Relaxed structures: P-3m1 CaMg2Sb2(0001) on R-3c GaF3(01-12)

4 cells of CaMg2Sb2(0001) on 3 of GaF3(01-12), with [11-20] along [2-1-10]; the film is strained by +3.8% and −3.1% in the plane and +0.0% along its normal. The learned potential PET-MAD placed the film on the substrate, for up to three pairs of terminations. DFT then relaxed up to 6 Å on each side of the interface, with the rest of the substrate held and the rest of the film rigid, and the same atoms of each slab alone.

The interface (12 Ca, 108 F, 36 Ga, 24 Mg and 24 Sb atoms), relaxed in r2SCAN+rVV10:
204
Lattice="4.8291 0 0 0 15.6152 0 0 0 57.6" pbc="T T F"
F 1.796 4.509 7.096
F 1.796 9.714 7.096
F 1.796 14.919 7.096
F 3.488 2.786 8.314
F 3.488 7.991 8.314
F 3.488 13.196 8.314
F 4.035 0.238 8.372
F 4.035 5.444 8.372
F 4.035 10.649 8.372
Ga 2.459 4.38 8.705
Ga 2.459 9.585 8.705
Ga 2.459 14.791 8.705
Ga 4.826 1.753 9.043
Ga 4.826 6.958 9.043
Ga 4.826 12.164 9.043
F 1.561 0.807 9.309
F 0.973 3.287 9.32
F 1.561 6.013 9.309
F 0.973 8.492 9.32
F 1.561 11.218 9.309
F 0.973 13.697 9.32
F 3.027 4.224 10.569
F 3.027 9.429 10.569
F 3.027 14.634 10.569
F 4.108 1.61 10.728
F 4.108 6.815 10.728
F 4.108 12.02 10.728
F 1.517 2.462 11.934
F 0.891 5.069 11.929
F 1.517 7.667 11.934
F 0.891 10.274 11.929
F 1.517 12.872 11.934
F 0.891 15.479 11.929
Ga 2.425 4.059 12.375
Ga 2.425 9.264 12.375
Ga 2.425 14.469 12.375
Ga 0.007 1.45 12.451
Ga 0.007 6.655 12.451
Ga 0.007 11.86 12.451
F 3.293 0.453 12.892
F 3.95 3.056 12.892
F 3.293 5.658 12.892
F 3.95 8.261 12.892
F 3.293 10.863 12.892
F 3.95 13.466 12.892
F 0.657 1.268 14.177
F 1.757 3.871 14.177
F 0.657 6.473 14.177
F 1.757 9.076 14.177
F 0.657 11.678 14.177
F 1.757 14.281 14.177
F 3.293 2.083 15.462
F 3.95 4.686 15.462
F 3.293 7.288 15.462
F 3.95 9.891 15.462
F 3.293 12.494 15.462
F 3.95 15.096 15.462
Ga 0 1.087 15.943
Ga 2.415 3.69 15.943
Ga 0 6.292 15.943
Ga 2.415 8.895 15.943
Ga 0 11.497 15.943
Ga 2.415 14.1 15.943
F 1.536 0.091 16.423
F 0.879 2.693 16.423
F 1.536 5.296 16.423
F 0.879 7.898 16.423
F 1.536 10.501 16.423
F 0.879 13.103 16.423
F 4.172 0.906 17.708
F 3.072 3.508 17.708
F 4.172 6.111 17.708
F 3.072 8.713 17.708
F 4.172 11.316 17.708
F 3.072 13.919 17.708
F 1.536 1.721 18.994
F 0.879 4.324 18.994
F 1.536 6.926 18.994
F 0.879 9.529 18.994
F 1.536 12.131 18.994
F 0.879 14.734 18.994
Ga 0 0.725 19.474
Ga 2.415 3.327 19.474
Ga 0 5.93 19.474
Ga 2.415 8.532 19.474
Ga 0 11.135 19.474
Ga 2.415 13.737 19.474
F 3.95 2.331 19.955
F 3.293 4.934 19.955
F 3.95 7.536 19.955
F 3.293 10.139 19.955
F 3.95 12.741 19.955
F 3.293 15.344 19.955
F 0.657 0.543 21.24
F 1.757 3.146 21.24
F 0.657 5.749 21.24
F 1.757 8.351 21.24
F 0.657 10.954 21.24
F 1.757 13.556 21.24
F 3.293 1.359 22.525
F 3.95 3.961 22.525
F 3.293 6.564 22.525
F 3.95 9.166 22.525
F 3.293 11.769 22.525
F 3.95 14.371 22.525
Ga 2.404 13.356 22.949
Ga 4.823 0.353 23.012
Ga 2.41 2.977 22.961
Ga 4.817 5.6 23.005
Ga 4.821 10.739 23.012
Ga 2.436 8.167 23.111
F 0.908 1.935 23.508
F 1.506 4.531 23.497
F 0.871 7.155 23.491
F 1.521 9.792 23.495
F 0.878 12.38 23.46
F 1.52 14.956 23.494
F 3.12 2.731 24.706
F 3.155 13.24 24.668
F 4.21 0.202 24.837
F 4.216 5.366 24.815
F 3.055 8.004 24.794
F 4.171 10.596 24.811
F 1.456 11.473 25.877
F 0.87 3.575 26.126
F 0.795 13.951 26.128
F 1.522 6.333 26.308
F 0.962 8.824 26.308
Ga 2.39 12.974 26.301
F 1.409 1.061 26.361
Ga 2.436 2.629 26.393
Ga 0.009 5.263 26.564
Ga 4.819 10.394 26.577
Ga 4.704 15.561 26.648
F 3.261 4.149 27.026
F 3.097 14.542 26.984
F 3.764 1.557 27.144
F 3.761 11.997 27.056
F 3.381 9.404 27.216
F 3.891 6.752 27.284
Ga 2.212 7.832 27.384
F 0.937 10.693 28.149
F 0.532 4.984 28.303
F 0.261 15.171 28.38
Mg 4.451 6.129 29.627
Mg 1.737 10.608 29.901
Sb 1.982 7.72 30.022
Mg 4.471 14.45 30.101
Mg 1.874 2.571 30.506
Sb 4.171 11.752 30.934
Sb 2.054 15.556 31.114
Sb 4.278 3.833 31.186
Ca 4.271 9.182 32.661
Ca 1.892 5.122 32.843
Ca 1.852 12.944 32.793
Ca 4.378 1.175 32.903
Sb 4.313 6.489 34.572
Sb 1.888 10.302 34.596
Sb 1.909 2.549 34.694
Sb 4.314 14.223 34.7
Mg 4.314 3.773 35.568
Mg 1.9 7.677 35.568
Mg 4.314 11.581 35.568
Mg 1.9 15.485 35.568
Mg 1.902 2.551 37.544
Mg 4.317 6.455 37.544
Mg 1.902 10.359 37.544
Mg 4.317 14.263 37.544
Sb 4.314 3.804 38.47
Sb 1.9 7.708 38.47
Sb 4.314 11.612 38.47
Sb 1.9 15.515 38.47
Ca 4.314 1.21 40.326
Ca 1.9 5.114 40.326
Ca 4.314 9.018 40.326
Ca 1.9 12.921 40.326
Sb 1.9 2.523 42.18
Sb 4.314 6.426 42.18
Sb 1.9 10.33 42.18
Sb 4.314 14.234 42.18
Mg 4.314 3.773 43.107
Mg 1.9 7.677 43.107
Mg 4.314 11.581 43.107
Mg 1.9 15.485 43.107
Mg 1.902 2.551 45.083
Mg 4.317 6.455 45.083
Mg 1.902 10.359 45.083
Mg 4.317 14.263 45.083
Sb 4.314 3.804 46.009
Sb 1.9 7.708 46.009
Sb 4.314 11.612 46.009
Sb 1.9 15.515 46.009
Ca 4.318 1.19 47.834
Ca 1.903 5.094 47.834
Ca 4.318 8.998 47.834
Ca 1.903 12.902 47.834
Sb 1.896 2.525 49.799
Sb 4.31 6.428 49.799
Sb 1.896 10.332 49.799
Sb 4.31 14.236 49.799
Mg 4.308 3.767 50.382
Mg 1.894 7.671 50.382
Mg 4.308 11.574 50.382
Mg 1.894 15.478 50.382

The strained slab of P-3m1 CaMg2Sb2(0001) alone (12 Ca, 24 Mg and 24 Sb atoms), relaxed in r2SCAN+rVV10:
60
Lattice="4.8291 0 0 0 15.6152 0 0 0 33.6" pbc="T T F"
Mg 1.986 2.517 6.748
Mg 4.401 6.418 6.746
Mg 1.985 10.324 6.749
Mg 4.401 14.226 6.747
Sb 4.401 3.757 7.331
Sb 1.987 7.661 7.328
Sb 4.401 11.566 7.331
Sb 1.988 15.469 7.326
Ca 4.406 1.191 9.293
Ca 1.993 5.094 9.292
Ca 4.406 8.999 9.293
Ca 1.995 12.903 9.293
Sb 1.989 2.482 11.118
Sb 4.404 6.387 11.118
Sb 1.989 10.29 11.118
Sb 4.404 14.193 11.118
Mg 4.403 3.727 12.04
Mg 1.988 7.63 12.04
Mg 4.403 11.534 12.04
Mg 1.988 15.438 12.04
Mg 1.991 2.504 14.016
Mg 4.405 6.408 14.016
Mg 1.991 10.312 14.016
Mg 4.405 14.216 14.016
Sb 4.402 3.757 14.942
Sb 1.988 7.661 14.942
Sb 4.402 11.565 14.942
Sb 1.988 15.468 14.942
Ca 4.403 1.163 16.798
Ca 1.988 5.067 16.798
Ca 4.403 8.97 16.798
Ca 1.988 12.874 16.798
Sb 1.988 2.476 18.652
Sb 4.403 6.379 18.652
Sb 1.988 10.283 18.652
Sb 4.403 14.187 18.652
Mg 4.403 3.727 19.579
Mg 1.988 7.63 19.579
Mg 4.403 11.534 19.579
Mg 1.988 15.438 19.579
Mg 1.991 2.504 21.555
Mg 4.405 6.408 21.555
Mg 1.991 10.312 21.555
Mg 4.405 14.216 21.555
Sb 4.402 3.757 22.481
Sb 1.988 7.661 22.481
Sb 4.402 11.565 22.481
Sb 1.988 15.468 22.481
Ca 4.406 1.143 24.306
Ca 1.992 5.047 24.306
Ca 4.406 8.951 24.306
Ca 1.992 12.854 24.306
Sb 1.984 2.478 26.271
Sb 4.399 6.381 26.271
Sb 1.984 10.285 26.271
Sb 4.399 14.189 26.271
Mg 4.397 3.72 26.854
Mg 1.982 7.624 26.854
Mg 4.397 11.527 26.854
Mg 1.982 15.431 26.854
